Relaxed structures from a DFT study of these cases:
- MoO2Cl2 adsorbed on a full inhibitor layer of acetic acid (bound by AcOH → C2H3O* + O* + ½ H2; 3.9 per nm²), less one molecule per cell, on bare Mo(110)
- the reaction [O]* + MoO2Cl2 → Cl* + [O]MoO2Cl* at a full inhibitor layer of acetic acid (bound by AcOH → C2H3O* + O* + ½ H2; 3.9 per nm²) on bare Mo(110)
- the reaction MoO2Cl2 → MoO2Cl* + Cl* at a full inhibitor layer of acetic acid (bound by AcOH → C2H3O* + O* + ½ H2; 3.9 per nm²) on bare Mo(110)
- the reaction MoO2Cl2 → MoO2Cl* + Cl* at a full inhibitor layer of acetic acid (bound by AcOH → C2H3O* + O* + ½ H2; 3.9 per nm²), less one molecule per cell, on bare Mo(110)
- MoO2Cl2 adsorbed on a full inhibitor layer of acetic acid (bound by AcOH → C2H3O* + O* + ½ H2; 3.9 per nm²) on bare Mo(110)
- the reaction MoO2Cl2 → MoOCl2* + O* at a full inhibitor layer of acetic acid (bound by AcOH → C2H3O* + O* + ½ H2; 3.9 per nm²) on bare Mo(110)

They can include metastable forms and reference structures, such as a clean host or a free molecule. Learned potentials proposed many of the starting structures, and made any amorphous part.

A slab (C12Cl2H18Mo89O14), relaxed in r2SCAN+rVV10 with the first 44 atoms held:
135
Lattice="12.9631 0 0 -6.1003 11.8623 0 0 0 25" pbc="T T F"
Mo 6.482 0 6
Mo 9.15 0.539 6
Mo 11.819 1.078 6
Mo 1.525 1.618 6
Mo 4.194 2.157 6
Mo 6.863 2.696 6
Mo 9.532 3.235 6
Mo -0.762 3.774 6
Mo 1.906 4.314 6
Mo 4.575 4.853 6
Mo 7.244 5.392 6
Mo -3.05 5.931 6
Mo -0.381 6.47 6
Mo 2.288 7.01 6
Mo 4.957 7.549 6
Mo 7.625 8.088 6
Mo -2.669 8.627 6
Mo 0 9.166 6
Mo 2.669 9.706 6
Mo 5.338 10.245 6
Mo -4.957 10.784 6
Mo -2.288 11.323 6
Mo 0 0 8.223
Mo 2.669 0.539 8.223
Mo 5.338 1.078 8.223
Mo 8.007 1.618 8.223
Mo 10.676 2.157 8.223
Mo 0.381 2.696 8.223
Mo 3.05 3.235 8.223
Mo 5.719 3.774 8.223
Mo 8.388 4.314 8.223
Mo -1.906 4.853 8.223
Mo 0.763 5.392 8.223
Mo 3.431 5.931 8.223
Mo 6.1 6.47 8.223
Mo 8.769 7.01 8.223
Mo -1.525 7.549 8.223
Mo 1.144 8.088 8.223
Mo 3.813 8.627 8.223
Mo 6.482 9.166 8.223
Mo -3.813 9.706 8.223
Mo -1.144 10.245 8.223
Mo 1.525 10.784 8.223
Mo 4.194 11.323 8.223
Mo 1.898 4.316 10.433
Mo 4.619 4.861 10.445
Mo 9.895 5.928 10.44
Mo 2.319 7.001 10.418
Mo 7.632 8.109 10.45
Mo 0.023 9.161 10.388
Mo 0.379 11.839 10.434
Mo 9.147 0.552 10.478
Mo 11.827 1.074 10.473
Mo 1.537 1.632 10.451
Mo 4.195 2.173 10.468
Mo 6.86 2.701 10.455
Mo 9.512 3.247 10.503
Mo -0.765 3.764 10.461
Mo 7.256 5.406 10.48
Mo -0.385 6.477 10.458
Mo 4.972 7.571 10.468
Mo -2.646 8.645 10.508
Mo 2.684 9.717 10.453
Mo 5.335 10.263 10.455
Mo -4.923 10.79 10.457
Mo -2.291 11.337 10.498
Mo 0.781 5.428 12.547
Mo 0.029 0.143 12.57
Mo 3.12 3.293 12.632
Mo 3.362 5.924 12.628
Mo -1.51 7.572 12.629
Mo 1.208 8.087 12.602
Mo 3.905 8.641 12.604
Mo 1.47 10.719 12.636
Mo 2.666 0.633 12.718
Mo 5.382 1.118 12.662
Mo 7.939 1.57 12.696
Mo 10.676 2.202 12.693
Mo 0.285 2.8 12.705
Mo 5.656 3.809 12.707
Mo 8.467 4.217 12.661
Mo -1.827 4.946 12.68
Mo 6.127 6.485 12.654
Mo 8.847 7.086 12.738
Mo 6.574 9.255 12.666
Mo -3.927 9.804 12.741
Mo -1.113 10.278 12.74
Mo 4.197 11.284 12.748
O 8.694 0.018 13.837
O 1.837 6.562 13.832
O 4.98 9.788 13.842
O 9.108 2.714 13.885
O -0.262 4.362 13.893
O 4.478 7.076 13.921
O 11.48 0.601 14.139
O 9.468 5.475 14.132
O -0.341 8.619 14.129
C -0.521 1.578 14.238
C 4.585 2.321 14.248
O 6.04 5.14 14.241
C -2.484 6.441 14.237
O 7.165 7.643 14.171
O 3.195 2.053 14.283
C 8.134 8.643 14.313
C 0.678 9.56 14.253
O -3.503 11.15 14.345
C -2.139 11.104 14.35
C -0.091 1.824 15.649
C 5.11 2.652 15.615
H 6.087 3.133 15.577
C 1.24 9.59 15.644
H 0.738 2.531 15.689
Mo 5.229 6.243 15.66
C -2.071 6.594 15.669
C -1.626 11.296 15.744
H -1.477 7.492 15.821
H 1.799 8.664 15.82
C -4.561 8.907 15.763
H 1.925 10.43 15.762
H -0.576 11.573 15.771
H -1.457 5.729 15.946
H -3.535 9.224 15.924
H 0.221 0.88 16.109
H 7.741 9.704 16.115
H 5.228 1.736 16.196
H -0.931 2.228 16.223
H 4.408 3.289 16.153
H 3.866 0.177 16.266
O 3.922 5.438 16.287
H -2.952 6.604 16.314
H -1.741 10.349 16.285
H 8.19 8.015 16.354
H 0.452 9.647 16.398
Cl 5.039 8.348 16.604
Cl 6.995 5.687 17.06

A slab (C12Cl2H18Mo89O14), relaxed in r2SCAN+rVV10 with the first 44 atoms held:
135
Lattice="12.9631 0 0 -6.1003 11.8623 0 0 0 25" pbc="T T F"
Mo 6.482 0 6
Mo 9.15 0.539 6
Mo 11.819 1.078 6
Mo 1.525 1.618 6
Mo 4.194 2.157 6
Mo 6.863 2.696 6
Mo 9.532 3.235 6
Mo -0.762 3.774 6
Mo 1.906 4.314 6
Mo 4.575 4.853 6
Mo 7.244 5.392 6
Mo -3.05 5.931 6
Mo -0.381 6.47 6
Mo 2.288 7.01 6
Mo 4.957 7.549 6
Mo 7.625 8.088 6
Mo -2.669 8.627 6
Mo 0 9.166 6
Mo 2.669 9.706 6
Mo 5.338 10.245 6
Mo -4.957 10.784 6
Mo -2.288 11.323 6
Mo 0 0 8.223
Mo 2.669 0.539 8.223
Mo 5.338 1.078 8.223
Mo 8.007 1.618 8.223
Mo 10.676 2.157 8.223
Mo 0.381 2.696 8.223
Mo 3.05 3.235 8.223
Mo 5.719 3.774 8.223
Mo 8.388 4.314 8.223
Mo -1.906 4.853 8.223
Mo 0.763 5.392 8.223
Mo 3.431 5.931 8.223
Mo 6.1 6.47 8.223
Mo 8.769 7.01 8.223
Mo -1.525 7.549 8.223
Mo 1.144 8.088 8.223
Mo 3.813 8.627 8.223
Mo 6.482 9.166 8.223
Mo -3.813 9.706 8.223
Mo -1.144 10.245 8.223
Mo 1.525 10.784 8.223
Mo 4.194 11.323 8.223
Mo 1.532 1.626 10.447
Mo -0.759 3.754 10.445
Mo 1.906 4.324 10.434
Mo 9.911 5.915 10.412
Mo 2.321 7.003 10.412
Mo 0.021 9.163 10.386
Mo 5.337 10.259 10.446
Mo 0.372 11.845 10.428
Mo 9.145 0.56 10.47
Mo 11.827 1.068 10.463
Mo 4.183 2.17 10.465
Mo 6.862 2.716 10.47
Mo 9.524 3.242 10.484
Mo 4.619 4.875 10.454
Mo 7.267 5.415 10.506
Mo -0.371 6.475 10.451
Mo 4.976 7.568 10.494
Mo 7.621 8.096 10.492
Mo -2.652 8.641 10.497
Mo 2.678 9.722 10.451
Mo -4.924 10.78 10.462
Mo -2.291 11.341 10.496
Mo 0.789 5.425 12.535
Mo 0.007 0.12 12.569
Mo 3.097 3.302 12.615
Mo 5.638 3.763 12.639
Mo -1.846 4.949 12.636
Mo -1.516 7.604 12.633
Mo 1.206 8.095 12.6
Mo 3.878 8.657 12.57
Mo 1.444 10.747 12.629
Mo 2.646 0.612 12.709
Mo 5.369 1.131 12.695
Mo 7.93 1.578 12.686
Mo 10.642 2.226 12.676
Mo 0.273 2.793 12.682
Mo 8.465 4.321 12.733
Mo 3.388 5.927 12.669
Mo 6.582 9.228 12.744
Mo -3.941 9.795 12.686
Mo -1.122 10.298 12.74
Mo 4.174 11.331 12.715
Mo 6.094 6.52 12.808
Mo 8.905 7.086 12.76
O 8.674 0.03 13.834
O 1.826 6.558 13.827
O 4.899 9.839 13.81
O 9.099 2.725 13.88
O -0.27 4.363 13.861
O 11.472 0.605 14.124
O 4.404 7.101 14.068
O -0.352 8.642 14.122
C -0.536 1.587 14.22
O 3.104 2.051 14.247
O 9.618 5.459 14.186
C 0.675 9.578 14.244
C 4.498 2.302 14.276
C -2.376 6.461 14.251
C 8.047 8.246 14.321
O -3.519 11.093 14.331
C -2.156 11.123 14.347
O 6.681 7.908 14.384
Cl 6.752 4.822 14.558
C -0.116 1.843 15.632
H -3.378 8.956 15.646
C 1.226 9.611 15.638
H 0.715 2.546 15.673
C 4.862 2.719 15.68
C -1.871 6.573 15.659
C -4.427 8.676 15.674
H 2.036 10.335 15.714
C -1.667 11.348 15.745
H -1.184 5.738 15.843
H -1.328 7.499 15.824
H -0.651 11.734 15.786
H 5.935 2.686 15.854
H 4.496 3.724 15.912
H 1.617 8.617 15.886
Mo 4.681 7.378 15.976
H 0.184 0.902 16.104
H 7.952 9.52 16.053
H -0.959 2.258 16.194
H 3.748 0.153 16.271
H -1.695 10.385 16.27
H 4.372 2.041 16.38
H -2.703 6.492 16.361
H 8.414 7.845 16.374
O 4.508 8.992 16.409
H 0.457 9.848 16.375
O 3.301 6.614 16.56
Cl 6.288 6.506 17.352

A slab (C12Cl2H18Mo89O14), relaxed in r2SCAN+rVV10 with the first 44 atoms held:
135
Lattice="12.9631 0 0 -6.1003 11.8623 0 0 0 25" pbc="T T F"
Mo 6.482 0 6
Mo 9.15 0.539 6
Mo 11.819 1.078 6
Mo 1.525 1.618 6
Mo 4.194 2.157 6
Mo 6.863 2.696 6
Mo 9.532 3.235 6
Mo -0.762 3.774 6
Mo 1.906 4.314 6
Mo 4.575 4.853 6
Mo 7.244 5.392 6
Mo -3.05 5.931 6
Mo -0.381 6.47 6
Mo 2.288 7.01 6
Mo 4.957 7.549 6
Mo 7.625 8.088 6
Mo -2.669 8.627 6
Mo 0 9.166 6
Mo 2.669 9.706 6
Mo 5.338 10.245 6
Mo -4.957 10.784 6
Mo -2.288 11.323 6
Mo 0 0 8.223
Mo 2.669 0.539 8.223
Mo 5.338 1.078 8.223
Mo 8.007 1.618 8.223
Mo 10.676 2.157 8.223
Mo 0.381 2.696 8.223
Mo 3.05 3.235 8.223
Mo 5.719 3.774 8.223
Mo 8.388 4.314 8.223
Mo -1.906 4.853 8.223
Mo 0.763 5.392 8.223
Mo 3.431 5.931 8.223
Mo 6.1 6.47 8.223
Mo 8.769 7.01 8.223
Mo -1.525 7.549 8.223
Mo 1.144 8.088 8.223
Mo 3.813 8.627 8.223
Mo 6.482 9.166 8.223
Mo -3.813 9.706 8.223
Mo -1.144 10.245 8.223
Mo 1.525 10.784 8.223
Mo 4.194 11.323 8.223
Mo 4.181 2.164 10.448
Mo 1.906 4.326 10.444
Mo 4.608 4.862 10.441
Mo 2.323 7.006 10.415
Mo 0.025 9.161 10.388
Mo 2.684 9.723 10.446
Mo 5.335 10.269 10.45
Mo 0.381 11.838 10.422
Mo 9.148 0.564 10.477
Mo 11.832 1.076 10.479
Mo 1.536 1.634 10.455
Mo 6.866 2.712 10.458
Mo 9.528 3.245 10.495
Mo -0.767 3.763 10.46
Mo 7.262 5.408 10.476
Mo 9.89 5.921 10.455
Mo -0.381 6.477 10.462
Mo 4.97 7.579 10.471
Mo 7.619 8.099 10.469
Mo -2.65 8.64 10.508
Mo -4.917 10.793 10.46
Mo -2.292 11.333 10.492
Mo 0.782 5.436 12.549
Mo 0.021 0.138 12.563
Mo 5.388 1.092 12.635
Mo 3.12 3.268 12.628
Mo 5.674 3.756 12.611
Mo -1.497 7.588 12.63
Mo 1.226 8.084 12.603
Mo 3.906 8.676 12.607
Mo 1.471 10.729 12.631
Mo 2.675 0.64 12.726
Mo 7.958 1.571 12.683
Mo 10.642 2.259 12.695
Mo 0.282 2.813 12.701
Mo -1.879 4.967 12.673
Mo 3.401 5.932 12.662
Mo 6.045 6.431 12.726
Mo 6.614 9.232 12.682
Mo -3.931 9.838 12.742
Mo -1.117 10.28 12.736
Mo 4.2 11.296 12.743
Mo 8.408 4.292 12.772
Mo 8.88 7.123 12.782
O 8.7 0.026 13.833
O 1.845 6.56 13.833
O 4.997 9.815 13.838
O 9.085 2.726 13.909
O -0.279 4.381 13.875
O 4.449 7.188 13.917
O 6.743 4.888 13.978
O 11.47 0.641 14.112
O -0.318 8.628 14.126
C -0.5 1.586 14.226
C 4.639 2.288 14.231
O 9.551 5.481 14.186
O 7.108 7.647 14.187
C 0.704 9.564 14.248
O 3.253 2.053 14.303
C -2.456 6.499 14.263
C 8.168 8.594 14.32
C -2.159 11.085 14.353
O -3.52 11.166 14.356
Mo 5.584 6.156 15.369
H 6.123 3.187 15.532
C -0.058 1.8 15.637
C 5.265 2.521 15.581
C 1.275 9.585 15.637
H 0.799 2.472 15.68
O 4.318 5.132 15.685
C -2.019 6.672 15.686
C -1.633 11.263 15.744
H -1.514 7.623 15.839
H 1.816 8.648 15.81
C -4.544 8.869 15.768
H 1.977 10.411 15.75
H -0.567 11.468 15.763
H -1.312 5.87 15.928
H -3.541 9.253 15.921
H 5.642 1.575 15.972
H 0.217 0.842 16.091
H 7.704 9.613 16.132
H -0.879 2.235 16.216
H 3.916 0.193 16.256
H 4.537 2.918 16.288
H -1.806 10.333 16.299
H -2.878 6.579 16.352
H 8.279 7.96 16.356
H 0.494 9.657 16.396
Cl 5.114 7.986 16.706
Cl 7.266 5.533 16.856

A slab (C12H18Mo88O12), relaxed in r2SCAN+rVV10 with the first 44 atoms held:
130
Lattice="12.9631 0 0 -6.1003 11.8623 0 0 0 25" pbc="T T F"
Mo 6.482 0 6
Mo 9.15 0.539 6
Mo 11.819 1.078 6
Mo 1.525 1.618 6
Mo 4.194 2.157 6
Mo 6.863 2.696 6
Mo 9.532 3.235 6
Mo -0.762 3.774 6
Mo 1.906 4.314 6
Mo 4.575 4.853 6
Mo 7.244 5.392 6
Mo -3.05 5.931 6
Mo -0.381 6.47 6
Mo 2.288 7.01 6
Mo 4.957 7.549 6
Mo 7.625 8.088 6
Mo -2.669 8.627 6
Mo 0 9.166 6
Mo 2.669 9.706 6
Mo 5.338 10.245 6
Mo -4.957 10.784 6
Mo -2.288 11.323 6
Mo 0 0 8.223
Mo 2.669 0.539 8.223
Mo 5.338 1.078 8.223
Mo 8.007 1.618 8.223
Mo 10.676 2.157 8.223
Mo 0.381 2.696 8.223
Mo 3.05 3.235 8.223
Mo 5.719 3.774 8.223
Mo 8.388 4.314 8.223
Mo -1.906 4.853 8.223
Mo 0.763 5.392 8.223
Mo 3.431 5.931 8.223
Mo 6.1 6.47 8.223
Mo 8.769 7.01 8.223
Mo -1.525 7.549 8.223
Mo 1.144 8.088 8.223
Mo 3.813 8.627 8.223
Mo 6.482 9.166 8.223
Mo -3.813 9.706 8.223
Mo -1.144 10.245 8.223
Mo 1.525 10.784 8.223
Mo 4.194 11.323 8.223
Mo 1.887 4.325 10.421
Mo 4.601 4.847 10.427
Mo 9.896 5.931 10.44
Mo 2.321 7.002 10.425
Mo 0.024 9.152 10.384
Mo 0.38 11.836 10.434
Mo 9.144 0.561 10.479
Mo 11.827 1.079 10.472
Mo 1.533 1.629 10.451
Mo 4.185 2.165 10.464
Mo 6.855 2.707 10.454
Mo 9.515 3.25 10.511
Mo -0.767 3.763 10.455
Mo 7.264 5.416 10.458
Mo -0.388 6.48 10.462
Mo 4.985 7.556 10.501
Mo 7.628 8.109 10.465
Mo -2.649 8.65 10.511
Mo 2.691 9.715 10.453
Mo 5.331 10.267 10.463
Mo -4.916 10.799 10.471
Mo -2.29 11.341 10.502
Mo 0.783 5.43 12.549
Mo 0.017 0.14 12.568
Mo 3.073 3.288 12.577
Mo 5.738 3.814 12.608
Mo 3.384 5.919 12.644
Mo -1.532 7.586 12.633
Mo 1.207 8.085 12.614
Mo 3.883 8.65 12.628
Mo 1.476 10.722 12.629
Mo 5.382 1.105 12.661
Mo 7.956 1.563 12.697
Mo 10.677 2.197 12.688
Mo 0.271 2.805 12.712
Mo 8.428 4.243 12.674
Mo -1.831 4.939 12.67
Mo 6.046 6.445 12.671
Mo 8.824 7.09 12.734
Mo 6.582 9.273 12.693
Mo -3.917 9.821 12.746
Mo -1.094 10.277 12.745
Mo 2.686 0.646 12.758
Mo 4.214 11.292 12.756
O 8.7 0.011 13.847
O 1.841 6.561 13.844
O 4.501 7.088 13.815
O 9.109 2.734 13.884
O -0.266 4.368 13.9
O 4.972 9.782 13.877
C 4.587 2.467 14.119
O 9.454 5.484 14.141
O 7.158 7.637 14.104
O -0.363 8.62 14.134
O 11.507 0.593 14.174
C -0.495 1.568 14.25
C -2.464 6.421 14.226
C 0.644 9.576 14.249
O 3.233 2.148 14.306
C 8.143 8.618 14.297
C -2.029 11.269 14.323
O -3.404 11.141 14.364
H 5.972 3.949 14.955
C 5.175 3.241 15.273
C -0.023 1.806 15.649
C -2.011 6.547 15.65
H 5.636 0.075 15.664
H 0.813 2.505 15.666
C 1.155 9.661 15.656
C -1.521 11.677 15.677
H 4.404 3.823 15.785
H -1.394 7.431 15.798
C 8.369 8.834 15.763
H 1.872 10.476 15.755
H -1.412 5.665 15.901
H 1.655 8.719 15.904
H 5.673 2.568 15.98
H -3.614 9.264 15.956
H 3.991 0.649 16.067
H 0.295 0.859 16.098
H 7.612 9.525 16.148
H -0.842 2.219 16.248
H -2.872 6.575 16.32
H 8.263 7.888 16.299
H 0.339 9.802 16.369
H -1.666 10.833 16.363

A slab (C12Cl2H18Mo89O14), relaxed in r2SCAN+rVV10 with the first 44 atoms held:
135
Lattice="12.9631 0 0 -6.1003 11.8623 0 0 0 25" pbc="T T F"
Mo 6.482 0 6
Mo 9.15 0.539 6
Mo 11.819 1.078 6
Mo 1.525 1.618 6
Mo 4.194 2.157 6
Mo 6.863 2.696 6
Mo 9.532 3.235 6
Mo -0.762 3.774 6
Mo 1.906 4.314 6
Mo 4.575 4.853 6
Mo 7.244 5.392 6
Mo -3.05 5.931 6
Mo -0.381 6.47 6
Mo 2.288 7.01 6
Mo 4.957 7.549 6
Mo 7.625 8.088 6
Mo -2.669 8.627 6
Mo 0 9.166 6
Mo 2.669 9.706 6
Mo 5.338 10.245 6
Mo -4.957 10.784 6
Mo -2.288 11.323 6
Mo 0 0 8.223
Mo 2.669 0.539 8.223
Mo 5.338 1.078 8.223
Mo 8.007 1.618 8.223
Mo 10.676 2.157 8.223
Mo 0.381 2.696 8.223
Mo 3.05 3.235 8.223
Mo 5.719 3.774 8.223
Mo 8.388 4.314 8.223
Mo -1.906 4.853 8.223
Mo 0.763 5.392 8.223
Mo 3.431 5.931 8.223
Mo 6.1 6.47 8.223
Mo 8.769 7.01 8.223
Mo -1.525 7.549 8.223
Mo 1.144 8.088 8.223
Mo 3.813 8.627 8.223
Mo 6.482 9.166 8.223
Mo -3.813 9.706 8.223
Mo -1.144 10.245 8.223
Mo 1.525 10.784 8.223
Mo 4.194 11.323 8.223
Mo 1.528 1.634 10.439
Mo 4.184 2.171 10.444
Mo 1.894 4.322 10.44
Mo 4.612 4.868 10.437
Mo -3.051 5.932 10.438
Mo 2.316 7.005 10.415
Mo 0.023 9.163 10.4
Mo 5.322 10.256 10.44
Mo -4.93 10.783 10.442
Mo 0.397 11.843 10.425
Mo 9.147 0.562 10.481
Mo 11.817 1.07 10.457
Mo 6.862 2.711 10.461
Mo 9.518 3.246 10.509
Mo -0.765 3.768 10.454
Mo 7.261 5.402 10.493
Mo -0.384 6.482 10.467
Mo 4.974 7.56 10.483
Mo 7.639 8.099 10.462
Mo -2.645 8.654 10.521
Mo 2.692 9.723 10.458
Mo -2.287 11.332 10.503
Mo 0.03 0.124 12.527
Mo 0.772 5.433 12.547
Mo 10.683 2.18 12.64
Mo 3.11 3.295 12.593
Mo 5.639 3.748 12.622
Mo 1.216 8.096 12.612
Mo 3.899 8.618 12.612
Mo 1.495 10.749 12.628
Mo 2.649 0.622 12.66
Mo 5.39 1.111 12.66
Mo 7.962 1.564 12.702
Mo 0.215 2.794 12.713
Mo 8.417 4.345 12.699
Mo -1.87 4.95 12.668
Mo 3.385 5.916 12.655
Mo 6.082 6.475 12.732
Mo 8.815 7.097 12.688
Mo -1.52 7.596 12.657
Mo 6.552 9.25 12.656
Mo -3.866 9.818 12.813
Mo -1.129 10.307 12.767
Mo 4.246 11.317 12.77
O 1.832 6.554 13.832
O 4.472 7.091 13.845
O 8.713 0.035 13.858
O -0.294 4.364 13.877
O 4.957 9.753 13.859
O 9.073 2.695 14.135
O 7.353 7.687 14.1
O -0.264 8.644 14.143
O 11.718 0.355 14.246
O 3.033 2.043 14.229
O 9.531 5.506 14.156
C -2.482 6.534 14.245
C 0.723 9.621 14.248
C -0.482 1.482 14.259
C 4.426 2.099 14.256
C 7.895 8.968 14.355
O -3.533 11.28 14.374
C -2.337 10.68 14.471
Cl 6.627 4.807 14.606
C 0.17 1.714 15.595
C 1.273 9.754 15.639
H 2.268 10.195 15.608
H 0.967 0.976 15.735
C 4.879 2.341 15.667
H 0.609 2.71 15.658
C -2.126 6.747 15.682
H 5.959 2.29 15.765
H -1.332 7.479 15.788
C 7.574 9.374 15.758
H 6.505 9.223 15.94
H -5.145 10.419 15.929
C -2.027 10.352 15.901
Mo 9.478 2.624 15.999
H 4.534 3.31 16.042
H -1.301 9.555 16.003
H -1.798 5.796 16.11
H 1.326 8.768 16.111
H -3.01 7.08 16.236
H 4.427 1.57 16.3
O 10.846 3.579 16.259
H 0.651 10.405 16.259
H -0.565 1.592 16.393
H -2.943 10.084 16.428
H -1.622 11.248 16.384
O 9.877 1.052 16.451
H 8.123 8.752 16.474
Cl 7.876 3.337 17.442

A slab (C12Cl2H18Mo89O14), relaxed in r2SCAN+rVV10 with the first 44 atoms held:
135
Lattice="12.9631 0 0 -6.1003 11.8623 0 0 0 25" pbc="T T F"
Mo 6.482 0 6
Mo 9.15 0.539 6
Mo 11.819 1.078 6
Mo 1.525 1.618 6
Mo 4.194 2.157 6
Mo 6.863 2.696 6
Mo 9.532 3.235 6
Mo -0.762 3.774 6
Mo 1.906 4.314 6
Mo 4.575 4.853 6
Mo 7.244 5.392 6
Mo -3.05 5.931 6
Mo -0.381 6.47 6
Mo 2.288 7.01 6
Mo 4.957 7.549 6
Mo 7.625 8.088 6
Mo -2.669 8.627 6
Mo 0 9.166 6
Mo 2.669 9.706 6
Mo 5.338 10.245 6
Mo -4.957 10.784 6
Mo -2.288 11.323 6
Mo 0 0 8.223
Mo 2.669 0.539 8.223
Mo 5.338 1.078 8.223
Mo 8.007 1.618 8.223
Mo 10.676 2.157 8.223
Mo 0.381 2.696 8.223
Mo 3.05 3.235 8.223
Mo 5.719 3.774 8.223
Mo 8.388 4.314 8.223
Mo -1.906 4.853 8.223
Mo 0.763 5.392 8.223
Mo 3.431 5.931 8.223
Mo 6.1 6.47 8.223
Mo 8.769 7.01 8.223
Mo -1.525 7.549 8.223
Mo 1.144 8.088 8.223
Mo 3.813 8.627 8.223
Mo 6.482 9.166 8.223
Mo -3.813 9.706 8.223
Mo -1.144 10.245 8.223
Mo 1.525 10.784 8.223
Mo 4.194 11.323 8.223
Mo 1.531 1.636 10.45
Mo 4.177 2.157 10.448
Mo 1.897 4.332 10.435
Mo 4.605 4.861 10.433
Mo 2.322 7.002 10.414
Mo 0.027 9.161 10.389
Mo 5.335 10.263 10.45
Mo 0.376 11.838 10.435
Mo 9.149 0.557 10.479
Mo 11.83 1.073 10.47
Mo 6.865 2.709 10.46
Mo 9.531 3.244 10.491
Mo -0.769 3.764 10.458
Mo 7.264 5.412 10.481
Mo 9.892 5.923 10.458
Mo -0.382 6.48 10.464
Mo 4.983 7.566 10.468
Mo 7.628 8.106 10.462
Mo -2.645 8.646 10.51
Mo 2.689 9.714 10.467
Mo -4.92 10.797 10.46
Mo -2.291 11.341 10.498
Mo 0.786 5.436 12.546
Mo 0.018 0.136 12.556
Mo 3.095 3.296 12.605
Mo 5.67 3.768 12.589
Mo -1.491 7.595 12.631
Mo 1.222 8.087 12.616
Mo 3.916 8.628 12.59
Mo 1.462 10.737 12.64
Mo 2.677 0.648 12.731
Mo 5.369 1.13 12.682
Mo 7.956 1.572 12.687
Mo 10.647 2.232 12.677
Mo 0.26 2.814 12.703
Mo -1.877 4.975 12.679
Mo 3.404 5.927 12.653
Mo 6.113 6.461 12.68
Mo 6.594 9.22 12.684
Mo -3.918 9.838 12.736
Mo -1.104 10.297 12.744
Mo 4.211 11.29 12.742
Mo 8.404 4.282 12.75
Mo 8.889 7.144 12.779
O 8.701 0.015 13.838
O 6.774 4.876 13.829
O 1.858 6.559 13.841
O 4.974 9.77 13.841
O 9.092 2.727 13.896
O -0.282 4.383 13.878
O 11.492 0.597 14.137
O 4.481 6.988 14.096
O 7.153 7.702 14.148
O -0.357 8.635 14.129
C -0.513 1.574 14.23
C 4.549 2.415 14.226
O 9.518 5.503 14.178
O 3.174 2.096 14.283
C -2.455 6.489 14.259
C 8.172 8.644 14.317
C 0.662 9.579 14.251
O -3.463 11.152 14.347
C -2.09 11.22 14.335
C 4.999 2.995 15.54
H 5.981 3.457 15.48
C -0.06 1.808 15.636
H 5.538 0.007 15.732
H 0.786 2.494 15.668
C -2.005 6.642 15.68
C 1.157 9.653 15.664
H 1.988 10.351 15.747
C -1.603 11.555 15.713
H -1.426 7.55 15.825
C -4.553 8.89 15.776
H 4.278 3.741 15.89
H -1.364 5.789 15.93
Mo 4.258 7.16 15.98
H 1.489 8.656 15.974
H -3.549 9.265 15.958
H 0.231 0.857 16.095
H 7.695 9.634 16.143
H 3.859 0.464 16.151
H -0.884 2.236 16.217
H 5.042 2.205 16.296
H 8.245 7.968 16.338
H -1.712 10.66 16.339
H -2.865 6.629 16.352
H 0.367 9.952 16.355
O 2.927 6.414 16.641
Cl 6.049 6.108 16.899
Cl 4.584 9.216 16.908
